Relaxed structures: GaAs0.5625Sb0.4375/AlAs on In0.3125Ga0.6875As(001)

Each layer is strained to the substrate's lattice, and an alloy is one quasirandom cell.

Bulk GaAs0.5625Sb0.4375, strained in its (001) plane (9 As, 16 Ga and 7 Sb atoms), relaxed in r2SCAN+rVV10:
32
Lattice="8.184 0 0 0 8.184 0 0 0 11.8088" pbc="T T T"
Ga 0.105 0.106 0.733
Ga 0.024 3.996 0.817
Ga 3.975 8.182 0.846
Ga 4.082 4.086 0.924
As 2.003 0.032 2.269
Sb 6.167 0.02 2.257
As 2.017 4.063 2.266
As 6.177 4.053 2.274
Ga 1.952 6.135 3.597
Ga 2.037 2.053 3.693
Ga 6.252 6.043 3.716
Ga 6.14 2.122 3.807
As 0.042 2.062 5.139
As 4.042 2.065 5.137
As 0.057 6.121 5.138
Sb 4.056 6.125 5.145
Ga 0.083 0.004 6.517
Ga 0.1 4.088 6.539
Ga 3.997 0.112 6.615
Ga 3.982 3.985 6.641
As 2.008 0.036 8.055
Sb 6.163 0.041 8.071
As 2.007 4.058 8.061
Sb 6.164 4.056 8.075
Ga 2.037 6.126 9.404
Ga 1.954 2.062 9.514
Ga 6.129 6.142 9.596
Ga 6.257 2.046 9.713
As 0.068 2.069 11.099
Sb 4.053 2.061 11.1
Sb 0.048 6.126 11.087
Sb 4.03 6.118 11.096

A superlattice of the two layers (24 Al, 39 As, 24 Ga and 9 Sb atoms), relaxed in r2SCAN:
96
Lattice="8.184 0 0 0 8.184 0 0 0 34.3572" pbc="T T T"
Ga 0.071 0.032 0.724
Ga 4.095 4.093 0.844
Ga 8.181 4.064 0.807
Ga 4.007 8.18 0.765
As 2.023 0.016 2.199
As 2.03 4.078 2.207
Sb 6.15 0.005 2.254
As 6.155 4.068 2.257
Ga 2.039 2.051 3.634
Ga 1.979 6.137 3.567
Ga 6.236 6.038 3.716
Ga 6.138 2.123 3.777
As 0.049 2.061 5.104
As 4.036 2.065 5.11
As 0.068 6.121 5.106
Sb 4.054 6.125 5.152
Ga 0.084 0.005 6.499
Ga 0.101 4.087 6.518
Ga 3.995 0.119 6.607
Ga 3.98 3.978 6.631
As 2.007 0.037 8.047
Sb 6.166 0.042 8.069
As 2.004 4.056 8.051
Sb 6.166 4.053 8.071
Ga 2.038 6.125 9.399
Ga 1.957 2.063 9.511
Ga 6.13 6.141 9.604
Ga 6.261 2.046 9.722
As 0.079 2.069 11.104
Sb 4.049 2.06 11.111
Sb 0.056 6.125 11.097
Sb 4.023 6.116 11.108
Ga 0.116 0.11 12.555
Ga 0.033 3.992 12.641
Ga 3.964 8.182 12.677
Ga 4.074 4.085 12.755
As 1.996 0.036 14.124
Sb 6.172 0.024 14.064
As 6.182 4.045 14.084
As 2.012 4.057 14.122
Ga 6.267 6.04 15.509
Ga 1.933 6.133 15.464
Ga 2.036 2.053 15.581
Ga 6.142 2.118 15.626
Sb 4.088 6.124 16.944
As 0.009 2.062 17.013
As 4.08 2.066 17.005
As 0.018 6.118 17.006
Al 8.182 0.005 18.386
Al 0.018 4.085 18.418
Al 4.097 0.088 18.453
Al 4.075 4.008 18.487
As 2.03 0.014 19.816
As 6.157 0.015 19.818
As 6.156 4.079 19.824
As 2.028 4.077 19.857
Al 2.027 2.038 21.241
Al 6.158 2.046 21.232
Al 2.045 6.146 21.213
Al 6.139 6.14 21.205
As 4.095 2.044 22.606
As 8.182 2.043 22.642
As 4.094 6.142 22.602
As 8.182 6.142 22.607
Al 4.094 -0.001 24.003
Al -0.001 4.099 24.011
Al 4.092 4.094 23.999
Al 8.182 8.178 24.015
As 2.049 4.095 25.398
As 6.135 4.095 25.398
As 2.049 8.183 25.398
As 6.135 8.182 25.398
Al 2.046 2.046 26.791
Al 6.137 2.045 26.788
Al 2.047 6.14 26.793
Al 6.136 6.141 26.791
As 4.094 2.044 28.183
As 8.181 2.043 28.182
As 4.094 6.143 28.18
As 8.182 6.142 28.183
Al 0 0.001 29.585
Al 4.098 4.096 29.565
Al 8.177 4.092 29.571
Al 4.091 8.182 29.58
As 2.049 4.097 30.937
As 6.133 4.097 30.972
As 2.049 8.181 30.98
As 6.134 8.181 30.977
Al 2.063 2.07 32.337
Al 6.122 2.048 32.359
Al 2.043 6.115 32.359
Al 6.137 6.138 32.38
As 0.011 2.069 33.703
As 4.082 2.064 33.758
As 0.008 6.12 33.754
As 4.079 6.118 33.756
